Relaxed surfaces of ErV3O9 (C2/c)

Miller indices refer to the conventional cell with roughly a = 15.2 Å, b = 7.4 Å, c = 10.9 Å, beta = 126.5°. A slab's termination, or an adsorbate's site, needn't be the most stable one. Unless it was free, the lattice is the bulk crystal's, which may come from another functional.

A (100) slab (4 Er, 36 O and 12 V atoms), relaxed in r2SCAN+U with the first 30 atoms held:
52
Lattice="7.3288 0 0 0 10.6162 0 0 0 27.2898" pbc="T T F"
V 7.007 1.73 9.396
O 3.664 4.384 9.396
V 0.322 7.038 9.396
O 3.664 9.692 9.396
O 5.974 0.523 10.164
O 1.355 5.831 10.164
O 0.626 2.429 10.556
O 6.702 7.737 10.556
V 2.921 5.248 10.739
V 4.408 10.556 10.739
O 3.449 1.205 11.212
O 3.88 6.513 11.212
O 2.703 4.197 11.999
O 4.625 9.505 11.999
Er 1.832 2.192 12.398
Er 5.497 7.5 12.398
O 0.961 0.187 12.797
O 6.368 5.495 12.797
O 0.215 3.179 13.583
O 7.113 8.487 13.583
V 6.586 4.444 14.057
V 0.743 9.752 14.057
O 3.038 1.955 14.24
O 4.291 7.263 14.24
O 5.02 3.861 14.631
O 2.309 9.17 14.631
O 0 0 15.4
V 3.987 2.654 15.4
O 0 5.308 15.4
V 3.342 7.962 15.4
O 2.904 9.734 6.681
Er 2.181 0.991 6.844
O 4.722 4.603 6.822
O 3.606 2.279 7.462
O 3.798 7.361 7.814
V 4.516 3.641 8.052
V 2.965 8.673 8.092
O 0.631 0.994 8.182
O 6.746 6.282 8.325
O 6.094 2.972 8.622
O 1.341 8.299 8.557
O 5.007 1.394 16.24
O 2.43 6.719 16.173
O 3.081 3.41 16.47
O 4.295 8.699 16.614
V 6.635 1.031 16.698
V 0.851 6.052 16.744
O 0.135 2.349 16.964
O 7.273 7.416 17.333
Er 5.856 8.718 17.938
O 1.058 5.092 17.975
O 6.581 10.593 18.113

A (100) slab (4 Er, 36 O and 12 V atoms), relaxed in r2SCAN+U with the first 15 atoms held:
52
Lattice="7.3288 0 0 0 10.6162 0 0 0 27.2898" pbc="T T F"
O 2.904 9.734 6.679
Er 2.181 0.991 6.842
O 4.722 4.603 6.82
O 3.606 2.279 7.46
O 3.798 7.361 7.812
V 4.516 3.641 8.049
V 2.965 8.673 8.09
O 0.631 0.994 8.179
O 6.746 6.282 8.323
O 6.094 2.972 8.62
O 1.341 8.299 8.555
V 7.007 1.73 9.393
O 3.664 4.384 9.393
V 0.322 7.038 9.393
O 3.664 9.692 9.393
O 5.937 0.591 10.167
O 1.43 5.872 10.187
O 0.676 2.391 10.495
O 6.702 7.735 10.599
V 2.935 5.233 10.771
V 4.387 10.528 10.757
O 3.375 1.127 11.233
O 3.926 6.434 11.365
O 2.64 4.144 11.976
O 4.646 9.478 12.005
Er 5.556 7.46 12.402
Er 1.798 2.174 12.465
O 0.766 0.194 12.769
O 6.631 5.71 13.146
O 7.307 3.057 13.309
O 6.878 8.589 13.906
V 6.502 4.309 14.058
V 0.633 9.876 14.113
O 2.874 1.889 14.287
O 4.807 3.966 14.253
O 4.492 7.589 14.432
O 2.167 9.166 14.561
V 3.831 2.86 15.307
V 3.063 7.828 15.325
O 7.2 0.015 15.49
O 2.136 6.411 15.561
O 7.201 4.493 15.656
Er 5.855 8.625 16.049
O 5.024 1.929 16.239
O 2.886 3.74 16.233
V 0.755 5.75 16.584
O 7.042 7.101 16.748
O 3.719 8.381 16.72
V 6.351 0.951 16.904
O 5.76 10.15 17.584
O 0.009 1.712 17.871
O 1.162 5.275 18.02

A (100) slab with H2O added as an adsorbate (4 Er, 2 H, 37 O and 12 V atoms), relaxed in r2SCAN+U with the first 15 atoms held:
55
Lattice="7.3288 0 0 0 10.6162 0 0 0 27.2898" pbc="T T F"
O 2.904 9.734 6.679
Er 2.181 0.991 6.842
O 4.722 4.603 6.82
O 3.606 2.279 7.46
O 3.798 7.361 7.812
V 4.516 3.641 8.049
V 2.965 8.673 8.09
O 0.631 0.994 8.179
O 6.746 6.282 8.323
O 6.094 2.972 8.62
O 1.341 8.299 8.555
V 7.007 1.73 9.393
O 3.664 4.384 9.393
V 0.322 7.038 9.393
O 3.664 9.692 9.393
O 5.917 0.612 10.161
O 1.441 5.877 10.193
O 0.691 2.387 10.486
O 6.707 7.682 10.634
V 4.354 10.575 10.744
V 2.946 5.223 10.776
O 3.358 1.183 11.252
O 3.97 6.403 11.343
O 2.685 4.115 11.976
O 4.636 9.526 11.974
Er 5.494 7.542 12.441
Er 1.739 2.179 12.465
O 0.855 0.135 12.636
O 7.263 3.428 12.987
O 6.262 5.897 13.891
O 6.726 8.684 13.97
V 0.567 9.953 14.073
O 4.159 7.741 14.198
V 6.64 4.269 14.263
O 2.804 2.16 14.4
O 2.007 9.248 14.633
O 5.22 3.418 14.876
O 0.095 0.617 15.172
V 2.982 7.872 15.438
O 0.564 4.243 15.459
V 3.96 2.395 15.566
O 1.364 6.99 15.817
Er 5.827 7.518 15.844
O 4.691 0.892 15.975
O 3.956 6.212 16.042
V 6.333 0.335 16.595
O 3.751 8.659 16.613
V 0.835 5.557 16.689
H 3.714 5.918 16.932
O 6.423 9.3 16.912
O 3.37 3.107 16.99
O 6.652 6.029 17.225
H 2.729 3.804 17.34
O 6.825 1.191 17.826
O 1.854 5.02 17.836

A (100) slab with H2O added as an adsorbate (4 Er, 2 H, 37 O and 12 V atoms), relaxed in r2SCAN+U with the first 15 atoms held:
55
Lattice="7.3288 0 0 0 10.6162 0 0 0 27.2898" pbc="T T F"
O 2.904 9.734 6.679
Er 2.181 0.991 6.842
O 4.722 4.603 6.82
O 3.606 2.279 7.46
O 3.798 7.361 7.812
V 4.516 3.641 8.049
V 2.965 8.673 8.09
O 0.631 0.994 8.179
O 6.746 6.282 8.323
O 6.094 2.972 8.62
O 1.341 8.299 8.555
V 7.007 1.73 9.393
O 3.664 4.384 9.393
V 0.322 7.038 9.393
O 3.664 9.692 9.393
O 5.93 0.595 10.168
O 1.45 5.894 10.19
O 0.678 2.383 10.495
O 6.707 7.729 10.611
V 4.372 10.545 10.75
V 2.946 5.225 10.781
O 3.359 1.142 11.232
O 3.97 6.397 11.391
O 2.631 4.11 11.952
O 4.605 9.49 11.995
Er 5.544 7.522 12.417
Er 1.768 2.135 12.478
O 0.676 0.164 12.785
O 0.009 3.19 13.199
O 6.707 5.871 13.305
V 6.532 4.37 14.038
O 4.84 3.976 14.135
O 1.877 8.645 14.073
O 6.476 8.835 14.149
V 0.555 9.817 14.122
O 4.355 7.282 14.334
O 2.778 2.07 14.361
V 2.835 7.524 15.046
V 4.055 2.765 15.224
O 2.24 5.926 15.386
O 0.556 0.184 15.526
O 5.294 1.565 15.637
O 7.14 4.383 15.689
Er 5.562 7.988 16.146
O 3.296 8.24 16.437
O 3.541 3.553 16.522
V 0.874 5.571 16.52
V 6.481 0.68 16.632
O 0.065 7.059 16.654
H 4.163 5.326 16.98
O 5.79 9.833 17.136
O 4.843 5.993 17.212
H 5.423 5.54 17.837
O 6.985 1.517 17.868
O 1.312 5.078 17.954

A (100) slab with H2O added as an adsorbate (4 Er, 2 H, 37 O and 12 V atoms), relaxed in r2SCAN+U with the first 15 atoms held:
55
Lattice="7.3288 0 0 0 10.6162 0 0 0 27.2898" pbc="T T F"
O 2.904 9.734 6.679
Er 2.181 0.991 6.842
O 4.722 4.603 6.82
O 3.606 2.279 7.46
O 3.798 7.361 7.812
V 4.516 3.641 8.049
V 2.965 8.673 8.09
O 0.631 0.994 8.179
O 6.746 6.282 8.323
O 6.094 2.972 8.62
O 1.341 8.299 8.555
V 7.007 1.73 9.393
O 3.664 4.384 9.393
V 0.322 7.038 9.393
O 3.664 9.692 9.393
O 5.93 0.594 10.166
O 1.446 5.891 10.192
O 0.678 2.379 10.498
O 6.704 7.733 10.606
V 4.373 10.546 10.748
V 2.943 5.223 10.781
O 3.362 1.146 11.231
O 3.963 6.398 11.391
O 2.632 4.106 11.951
O 4.603 9.494 11.996
Er 5.538 7.523 12.409
Er 1.772 2.132 12.482
O 0.686 0.157 12.787
O 0.014 3.188 13.192
O 6.71 5.869 13.269
V 6.531 4.375 14.013
O 4.838 3.973 14.093
O 1.885 8.639 14.074
O 6.478 8.828 14.144
V 0.559 9.805 14.122
O 4.361 7.272 14.335
O 2.764 2.096 14.378
V 2.836 7.508 15.044
V 4.061 2.788 15.213
O 2.233 5.911 15.366
O 0.552 0.175 15.525
O 5.287 1.574 15.621
O 7.118 4.405 15.671
Er 5.56 7.982 16.143
O 3.294 8.214 16.44
O 3.585 3.601 16.513
V 0.861 5.581 16.505
V 6.469 0.681 16.618
O 0.087 7.087 16.635
H 4.253 5.263 16.955
O 5.769 9.837 17.119
O 4.88 5.976 17.211
O 6.967 1.516 17.856
O 1.281 5.079 17.941
H 5.433 5.572 17.889

A (100) slab (4 Er, 36 O and 12 V atoms), relaxed in r2SCAN+U with the first 15 atoms held:
52
Lattice="7.3288 0 0 0 10.6162 0 0 0 27.2898" pbc="T T F"
O 2.904 9.734 6.679
Er 2.181 0.991 6.842
O 4.722 4.603 6.82
O 3.606 2.279 7.46
O 3.798 7.361 7.812
V 4.516 3.641 8.049
V 2.965 8.673 8.09
O 0.631 0.994 8.179
O 6.746 6.282 8.323
O 6.094 2.972 8.62
O 1.341 8.299 8.555
V 7.007 1.73 9.393
O 3.664 4.384 9.393
V 0.322 7.038 9.393
O 3.664 9.692 9.393
O 5.951 0.589 10.186
O 1.463 5.9 10.189
O 0.708 2.396 10.456
O 6.706 7.702 10.63
V 4.371 10.567 10.739
V 2.963 5.241 10.78
O 3.38 1.199 11.169
O 3.982 6.42 11.384
O 2.668 4.132 11.966
O 4.594 9.535 12.007
Er 1.775 2.167 12.43
Er 5.528 7.557 12.443
O 0.986 0.023 12.647
O 7.284 3.264 12.99
O 6.561 5.903 13.472
V 6.53 4.31 14.041
O 6.671 8.865 14.061
V 0.576 10.074 14.136
O 2.865 1.901 14.248
O 4.864 3.865 14.276
O 4.261 7.628 14.378
O 1.92 9.244 14.926
O 0.062 0.839 15.026
V 3.796 2.84 15.3
V 2.912 7.846 15.406
O 0.01 4.131 15.576
O 2.027 6.406 15.575
Er 5.791 8.139 16.031
O 2.831 3.812 16.135
O 4.88 1.833 16.29
V 6.416 0.981 16.598
V 0.835 5.397 16.588
O 6.943 6.577 16.773
O 3.718 8.176 16.804
O 6.186 9.955 16.992
O 7.276 1.691 17.707
O 1.242 4.964 18.038
